Relaxed structures from a DFT study of thiophene adsorbed on W(110), with half a layer of O in threefold hollows (2×1)

They can include metastable forms and reference structures, such as a clean host or a free molecule. Learned potentials proposed many of the starting structures, and made any amorphous part.

A slab (C4H4O8SW64), relaxed in r2SCAN+rVV10 with the first 32 atoms held:
81
Lattice="10.9511 0 0 -3.6504 10.3248 0 0 0 29" pbc="T T F"
W 0.913 1.291 5
W 3.65 1.291 5
W 6.388 1.291 5
W 9.126 1.291 5
W 0 3.872 5
W 2.738 3.872 5
W 5.476 3.872 5
W 8.213 3.872 5
W -0.913 6.453 5
W 1.825 6.453 5
W 4.563 6.453 5
W 7.301 6.453 5
W -1.825 9.034 5
W 0.913 9.034 5
W 3.65 9.034 5
W 6.388 9.034 5
W 0 0 7.235
W 2.738 0 7.235
W 5.476 0 7.235
W 8.213 0 7.235
W -0.913 2.581 7.235
W 1.825 2.581 7.235
W 4.563 2.581 7.235
W 7.301 2.581 7.235
W -1.825 5.162 7.235
W 0.913 5.162 7.235
W 3.65 5.162 7.235
W 6.388 5.162 7.235
W -2.738 7.744 7.235
W 0 7.744 7.235
W 2.738 7.744 7.235
W 5.476 7.744 7.235
W 0.903 1.299 9.495
W 3.637 1.305 9.474
W 6.369 1.308 9.508
W 9.104 1.301 9.456
W -0.006 3.88 9.495
W 2.731 3.878 9.474
W 5.468 3.882 9.507
W 8.195 3.884 9.456
W -0.921 6.462 9.497
W 1.808 6.463 9.459
W 4.554 6.464 9.498
W 7.285 6.473 9.451
W -1.835 9.044 9.494
W 0.894 9.044 9.46
W 3.636 9.045 9.499
W 6.367 9.049 9.455
W 5.372 0.075 11.667
W 10.836 0.075 11.651
W 1.812 2.548 11.705
W 7.314 2.557 11.709
W 9.922 2.665 11.656
W 0.929 5.134 11.717
W 6.41 5.146 11.695
W 3.552 5.248 11.658
W 9.034 5.249 11.653
W 0.017 7.714 11.716
W 5.489 7.729 11.708
W 2.638 7.825 11.667
W 8.115 7.83 11.656
W -0.907 10.288 11.704
W 4.566 10.301 11.716
W 4.435 2.631 11.766
O 1.32 0.882 12.843
O 5.011 6.088 12.85
O 6.806 0.905 12.868
O 0.417 3.479 12.855
O 6.002 3.548 12.882
O -0.49 6.063 12.86
O -1.404 8.642 12.858
O 4.066 8.648 12.862
S 4.036 2.505 14.48
H 4.563 4.886 14.699
C 3.803 4.159 14.932
H 2.198 1.008 15.105
C 2.524 2.033 15.165
C 2.629 4.313 15.601
C 1.9 3.095 15.739
H 2.29 5.266 15.985
H 0.945 3.018 16.24

A slab (C4H4O8SW64), relaxed in r2SCAN+rVV10 with the first 32 atoms held:
81
Lattice="10.9511 0 0 -3.6504 10.3248 0 0 0 29" pbc="T T F"
W 0.913 1.291 5
W 3.65 1.291 5
W 6.388 1.291 5
W 9.126 1.291 5
W 0 3.872 5
W 2.738 3.872 5
W 5.476 3.872 5
W 8.213 3.872 5
W -0.913 6.453 5
W 1.825 6.453 5
W 4.563 6.453 5
W 7.301 6.453 5
W -1.825 9.034 5
W 0.913 9.034 5
W 3.65 9.034 5
W 6.388 9.034 5
W 0 0 7.235
W 2.738 0 7.235
W 5.476 0 7.235
W 8.213 0 7.235
W -0.913 2.581 7.235
W 1.825 2.581 7.235
W 4.563 2.581 7.235
W 7.301 2.581 7.235
W -1.825 5.162 7.235
W 0.913 5.162 7.235
W 3.65 5.162 7.235
W 6.388 5.162 7.235
W -2.738 7.744 7.235
W 0 7.744 7.235
W 2.738 7.744 7.235
W 5.476 7.744 7.235
W 0.903 1.3 9.498
W 3.632 1.302 9.459
W 6.379 1.301 9.497
W 9.109 1.306 9.455
W -0.007 3.883 9.499
W 2.719 3.883 9.461
W 5.463 3.882 9.501
W 8.193 3.882 9.458
W -0.918 6.462 9.498
W 1.808 6.468 9.469
W 4.55 6.466 9.503
W 7.282 6.462 9.457
W -1.833 9.043 9.497
W 0.899 9.043 9.466
W 3.641 9.043 9.504
W 6.37 9.046 9.457
W 5.378 0.089 11.655
W 10.858 0.085 11.657
W 1.841 2.556 11.716
W 7.312 2.556 11.716
W 4.465 2.663 11.669
W 9.937 2.663 11.659
W 0.926 5.136 11.721
W 6.403 5.134 11.716
W 3.554 5.24 11.657
W 9.018 5.237 11.655
W 0.006 7.716 11.722
W 5.495 7.719 11.707
W 2.628 7.816 11.704
W 8.108 7.829 11.658
W -0.895 10.3 11.714
W 4.582 10.306 11.706
O -0.511 6.061 12.844
O 1.337 0.905 12.858
O 6.815 0.902 12.86
O 0.417 3.481 12.855
O 5.894 3.485 12.864
O 4.995 6.065 12.865
O -1.409 8.65 12.858
O 4.127 8.681 12.859
H 3.666 6.958 14.568
H 2.263 9.188 14.646
C 2.615 7.056 14.785
C 1.855 8.206 14.848
S 1.71 5.691 15.291
C 0.535 7.959 15.309
H -0.225 8.721 15.412
C 0.319 6.639 15.589
H -0.597 6.167 15.907

A slab (C4H4O8SW64), relaxed in r2SCAN+rVV10 with the first 32 atoms held:
81
Lattice="10.9511 0 0 -3.6504 10.3248 0 0 0 29" pbc="T T F"
W 0.913 1.291 5
W 3.65 1.291 5
W 6.388 1.291 5
W 9.126 1.291 5
W 0 3.872 5
W 2.738 3.872 5
W 5.476 3.872 5
W 8.213 3.872 5
W -0.913 6.453 5
W 1.825 6.453 5
W 4.563 6.453 5
W 7.301 6.453 5
W -1.825 9.034 5
W 0.913 9.034 5
W 3.65 9.034 5
W 6.388 9.034 5
W 0 0 7.235
W 2.738 0 7.235
W 5.476 0 7.235
W 8.213 0 7.235
W -0.913 2.581 7.235
W 1.825 2.581 7.235
W 4.563 2.581 7.235
W 7.301 2.581 7.235
W -1.825 5.162 7.235
W 0.913 5.162 7.235
W 3.65 5.162 7.235
W 6.388 5.162 7.235
W -2.738 7.744 7.235
W 0 7.744 7.235
W 2.738 7.744 7.235
W 5.476 7.744 7.235
W 0.902 1.297 9.495
W 3.632 1.308 9.477
W 6.368 1.309 9.511
W 9.108 1.297 9.452
W -0.001 3.875 9.499
W 2.726 3.875 9.479
W 5.476 3.888 9.498
W 8.199 3.883 9.457
W -0.922 6.461 9.497
W 1.806 6.464 9.454
W 4.555 6.466 9.491
W 7.286 6.473 9.455
W -1.833 9.044 9.494
W 0.895 9.046 9.461
W 3.637 9.044 9.5
W 6.365 9.041 9.453
W 10.842 0.074 11.644
W 3.557 5.275 11.633
W 5.381 0.079 11.675
W 7.329 2.555 11.709
W 4.477 2.65 11.742
W 9.942 2.666 11.657
W 0.926 5.142 11.717
W 6.405 5.132 11.704
W 9.037 5.247 11.655
W 0.017 7.718 11.711
W 5.486 7.716 11.713
W 2.64 7.827 11.669
W 8.113 7.824 11.661
W -0.915 10.286 11.705
W 4.573 10.293 11.713
W 1.836 2.57 11.778
O 1.293 0.83 12.867
O 6.819 0.898 12.867
O 0.38 3.504 12.873
O 6.018 3.514 12.89
O -0.489 6.074 12.859
O 5.007 6.063 12.863
O -1.399 8.641 12.859
O 4.068 8.643 12.866
S 3.3 2.73 13.929
H 3.473 5.044 14.738
H 3.191 0.464 14.881
C 3.396 4.023 15.078
C 3.279 1.502 15.158
C 3.407 3.516 16.332
C 3.339 2.082 16.378
H 3.467 4.137 17.215
H 3.33 1.517 17.3

A slab (C4H4O8SW64), relaxed in r2SCAN+rVV10 with the first 32 atoms held:
81
Lattice="10.9511 0 0 -3.6504 10.3248 0 0 0 29" pbc="T T F"
W 0.913 1.291 5
W 3.65 1.291 5
W 6.388 1.291 5
W 9.126 1.291 5
W 0 3.872 5
W 2.738 3.872 5
W 5.476 3.872 5
W 8.213 3.872 5
W -0.913 6.453 5
W 1.825 6.453 5
W 4.563 6.453 5
W 7.301 6.453 5
W -1.825 9.034 5
W 0.913 9.034 5
W 3.65 9.034 5
W 6.388 9.034 5
W 0 0 7.235
W 2.738 0 7.235
W 5.476 0 7.235
W 8.213 0 7.235
W -0.913 2.581 7.235
W 1.825 2.581 7.235
W 4.563 2.581 7.235
W 7.301 2.581 7.235
W -1.825 5.162 7.235
W 0.913 5.162 7.235
W 3.65 5.162 7.235
W 6.388 5.162 7.235
W -2.738 7.744 7.235
W 0 7.744 7.235
W 2.738 7.744 7.235
W 5.476 7.744 7.235
W 9.115 1.316 9.441
W 8.193 3.889 9.437
W 7.276 6.463 9.446
W 6.371 9.046 9.446
W 0.908 1.3 9.489
W 3.647 1.292 9.468
W 6.387 1.306 9.495
W -0.006 3.878 9.487
W 2.726 3.881 9.466
W 5.46 3.882 9.501
W -0.927 6.456 9.476
W 1.808 6.469 9.488
W 4.535 6.474 9.516
W -1.833 9.038 9.489
W 0.917 9.04 9.504
W 3.639 9.053 9.516
W 10.859 0.088 11.634
W 9.948 2.666 11.64
W 9.011 5.241 11.626
W 8.11 7.829 11.645
W 1.857 2.552 11.714
W 4.48 2.644 11.67
W 7.321 2.571 11.687
W 0.894 5.106 11.695
W 6.403 5.138 11.705
W 3.548 5.262 11.701
W -0.015 7.705 11.724
W 5.486 7.72 11.693
W -0.913 10.292 11.705
W 4.594 10.319 11.668
W 5.364 0.085 11.763
W 2.58 7.69 11.875
O 1.336 0.9 12.847
O 0.422 3.459 12.849
O 4.208 8.743 12.836
O 6.944 0.986 12.869
O 5.891 3.485 12.854
O -0.541 5.962 12.862
O 5.036 6.067 12.878
O -1.434 8.649 12.863
C 1.221 7.927 13.769
H 0.273 7.476 14.06
C 2.406 7.214 14.242
S 1.315 9.644 14.295
H 2.315 6.165 14.494
C 3.22 8.066 15.067
C 2.811 9.349 15.164
H 4.126 7.712 15.543
H 3.315 10.177 15.637

A slab (C4H4O8SW64), relaxed in rev-vdW-DF2 with the first 32 atoms held:
81
Lattice="10.9873 0 0 -3.6624 10.3589 0 0 0 29.0957" pbc="T T F"
W 0.916 1.295 5.017
W 3.662 1.295 5.017
W 6.409 1.295 5.017
W 9.156 1.295 5.017
W 0 3.885 5.017
W 2.747 3.885 5.017
W 5.494 3.885 5.017
W 8.24 3.885 5.017
W -0.916 6.474 5.017
W 1.831 6.474 5.017
W 4.578 6.474 5.017
W 7.325 6.474 5.017
W -1.831 9.064 5.017
W 0.916 9.064 5.017
W 3.662 9.064 5.017
W 6.409 9.064 5.017
W 0 0 7.259
W 2.747 0 7.259
W 5.494 0 7.259
W 8.24 0 7.259
W -0.916 2.59 7.259
W 1.831 2.59 7.259
W 4.578 2.59 7.259
W 7.325 2.59 7.259
W -1.831 5.179 7.259
W 0.916 5.179 7.259
W 3.662 5.179 7.259
W 6.409 5.179 7.259
W -2.747 7.77 7.259
W 0 7.77 7.259
W 2.747 7.77 7.259
W 5.494 7.77 7.259
W 0.905 1.304 9.523
W 3.649 1.311 9.502
W 6.39 1.312 9.536
W 9.134 1.307 9.485
W -0.007 3.893 9.525
W 2.739 3.893 9.502
W 5.484 3.894 9.536
W 8.222 3.899 9.485
W -0.925 6.484 9.526
W 1.814 6.486 9.488
W 4.568 6.486 9.527
W 7.309 6.496 9.479
W -1.841 9.074 9.523
W 0.896 9.075 9.489
W 3.648 9.075 9.529
W 6.388 9.08 9.483
W 5.385 0.082 11.704
W 10.868 0.082 11.688
W 1.812 2.56 11.736
W 7.331 2.57 11.739
W 9.95 2.68 11.694
W 0.927 5.156 11.748
W 6.425 5.169 11.726
W 3.561 5.27 11.696
W 9.059 5.274 11.69
W 0.012 7.745 11.748
W 5.502 7.759 11.74
W 2.642 7.857 11.705
W 8.137 7.862 11.694
W -0.915 10.328 11.737
W 4.576 10.34 11.748
W 4.443 2.646 11.802
O 1.325 0.891 12.889
O 6.832 0.912 12.912
O 0.42 3.496 12.899
O 6.024 3.566 12.924
O -0.488 6.088 12.905
O 5.029 6.113 12.894
O -1.406 8.676 12.903
O 4.083 8.681 12.906
S 4.074 2.507 14.539
H 4.582 4.908 14.769
C 3.822 4.168 14.999
H 2.239 0.986 15.165
C 2.558 2.02 15.23
C 2.645 4.308 15.676
C 1.925 3.079 15.812
H 2.296 5.263 16.069
H 0.965 2.991 16.319

A slab (C4H4O8SW64), relaxed in vdW-DF2 with the first 32 atoms held:
81
Lattice="11.2424 0 0 -3.7475 10.5994 0 0 0 29.7714" pbc="T T F"
W 0.937 1.325 5.133
W 3.747 1.325 5.133
W 6.558 1.325 5.133
W 9.369 1.325 5.133
W 0 3.975 5.133
W 2.811 3.975 5.133
W 5.622 3.975 5.133
W 8.431 3.975 5.133
W -0.937 6.625 5.133
W 1.873 6.625 5.133
W 4.684 6.625 5.133
W 7.495 6.625 5.133
W -1.874 9.274 5.133
W 0.937 9.274 5.133
W 3.747 9.274 5.133
W 6.558 9.274 5.133
W 0 0 7.428
W 2.811 0 7.428
W 5.622 0 7.428
W 8.431 0 7.428
W -0.937 2.65 7.428
W 1.873 2.65 7.428
W 4.684 2.65 7.428
W 7.495 2.65 7.428
W -1.874 5.299 7.428
W 0.937 5.299 7.428
W 3.747 5.299 7.428
W 6.558 5.299 7.428
W -2.811 7.95 7.428
W 0 7.95 7.428
W 2.811 7.95 7.428
W 5.622 7.95 7.428
W 3.729 1.339 9.714
W 9.348 1.337 9.709
W 2.793 3.988 9.714
W 8.412 3.988 9.71
W 1.855 6.638 9.711
W 7.476 6.64 9.708
W 0.918 9.287 9.711
W 6.539 9.29 9.709
W 0.929 1.335 9.753
W 6.548 1.336 9.755
W -0.006 3.985 9.751
W 5.611 3.984 9.758
W -0.945 6.634 9.753
W 4.676 6.635 9.753
W -1.881 9.285 9.753
W 3.739 9.285 9.754
W 5.505 0.089 11.976
W 11.122 0.09 11.972
W 1.894 2.617 12.022
W 7.523 2.619 12.024
W 4.562 2.733 11.991
W 10.183 2.737 11.97
W 0.965 5.269 12.026
W 6.59 5.272 12.02
W 3.63 5.392 11.976
W 9.253 5.394 11.971
W 0.031 7.918 12.027
W 5.652 7.924 12.023
W 2.696 8.041 11.976
W 8.319 8.042 11.973
W -0.91 10.566 12.024
W 4.709 10.57 12.027
O 1.377 0.917 13.181
O 6.993 0.923 13.185
O 0.427 3.57 13.17
O 6.083 3.585 13.184
O -0.496 6.219 13.184
O 5.141 6.237 13.178
O -1.433 8.871 13.183
O 4.186 8.871 13.184
H 4.837 4.947 15.402
S 3.844 2.692 15.528
C 3.911 4.435 15.602
C 2.147 2.694 15.938
C 2.688 4.966 15.931
H 1.605 1.763 15.983
H 2.514 6.029 16.036
C 1.679 3.968 16.123
H 0.65 4.193 16.365
